Relaxed crystal structures

Pd12ZnSb3 (P4/mmm), relaxed in r2SCAN:
{"group": "P4/mmm", "cell": {"a": 4, "c": 15.818}, "sites": [["Pd", "1a", 0, 0, 0], ["Pd", "1b", 0, 0, 0.5], ["Pd", "2g", 0, 0, 0.2501], ["Pd", "4i", 0, 0.5, 0.1193], ["Pd", "4i", 0, 0.5, 0.3739], ["Zn", "1c", 0.5, 0.5, 0], ["Sb", "1d", 0.5, 0.5, 0.5], ["Sb", "2h", 0.5, 0.5, 0.2372]]}

NiPd5Zn2 (Pmmm), relaxed in r2SCAN:
{"group": "Pmmm", "cell": {"a": 2.87, "b": 5.73, "c": 6.792}, "sites": [["Ni", "1a", 0, 0, 0], ["Pd", "1g", 0, 0.5, 0.5], ["Pd", "4v", 0.5, 0.2429, 0.2357], ["Zn", "1c", 0, 0, 0.5], ["Zn", "1e", 0, 0.5, 0]]}

NiPd11Zn4 (P-42m), relaxed in r2SCAN:
{"group": "P-42m", "cell": {"a": 5.474, "c": 7.642}, "sites": [["Ni", "1a", 0, 0, 0], ["Pd", "1d", 0.5, 0.5, 0], ["Pd", "2e", 0.5, 0, 0], ["Pd", "1c", 0, 0, 0.5], ["Pd", "1b", 0.5, 0.5, 0.5], ["Pd", "2f", 0.5, 0, 0.5], ["Zn", "4n", 0.2532, 0.2532, 0.2489], ["Pd", "4n", 0.2405, 0.2405, 0.7543]]}

Pd6Zn2B (R-3), relaxed in r2SCAN:
{"group": "R-3", "cell": {"a": 5.638, "c": 13.754}, "sites": [["B", "3a", 0, 0, 0], ["Zn", "6c", 0, 0, 0.25], ["Pd", "18f", 0.1996, 0.3416, 0.0852]]}

Pd6Zn2B (I4/m), relaxed in r2SCAN:
{"group": "I4/m", "cell": {"a": 5.561, "c": 8.147}, "sites": [["Pd", "4e", 0, 0, 0.2543], ["Pd", "8h", 0.2164, 0.2966, 0], ["Zn", "4d", 0, 0.5, 0.25], ["B", "2a", 0, 0, 0]]}

Pd9Zn3B (P-3m1), relaxed in r2SCAN:
{"group": "P-3m1", "cell": {"a": 5.584, "c": 6.845}, "sites": [["B", "1a", 0, 0, 0], ["Pd", "6i", 0.1708, 0.3416, 0.1729], ["Pd", "3f", 0.5, 0, 0.5], ["Zn", "1b", 0, 0, 0.5], ["Zn", "2d", "1/3", "2/3", 0.8253]]}

Tc4Pd3Zn (P-6m2), relaxed in r2SCAN:
{"group": "P-6m2", "cell": {"a": 5.375, "c": 4.568}, "sites": [["Zn", "1a", 0, 0, 0], ["Pd", "3j", 0.4998, 0.5002, 0], ["Tc", "1d", "1/3", "2/3", 0.5], ["Tc", "3k", 0.8368, 0.1632, 0.5]]}

TcPd (P-6m2), relaxed in r2SCAN:
{"group": "P-6m2", "cell": {"a": 2.717, "c": 4.495}, "sites": [["Tc", "1b", 0, 0, 0.5], ["Pd", "1c", "1/3", "2/3", 0]]}

Pd6Zn2Si (P-62m), relaxed in r2SCAN:
{"group": "P-62m", "cell": {"a": 7.084, "c": 2.96}, "sites": [["Pd", "3f", 0.2638, 0, 0], ["Pd", "3g", 0.6123, 0, 0.5], ["Zn", "2c", "1/3", "2/3", 0], ["Si", "1b", 0, 0, 0.5]]}

Pd9Zn3B (P21/c), relaxed in r2SCAN:
{"group": "P2_1/c", "cell": {"a": 6.85, "b": 5.448, "c": 9.917, "beta": 93.54}, "sites": [["Pd", "2a", 0, 0, 0], ["Pd", "4e", 0.0316, 0.2017, 0.2677], ["Pd", "4e", 0.2922, 0.7047, 0.896], ["Pd", "4e", 0.3301, 0.0039, 0.6675], ["Pd", "4e", 0.3615, 0.1915, 0.9294], ["Zn", "2c", 0, 0, 0.5], ["Zn", "4e", 0.3235, 0.5057, 0.664], ["B", "2d", 0.5, 0, 0.5]]}
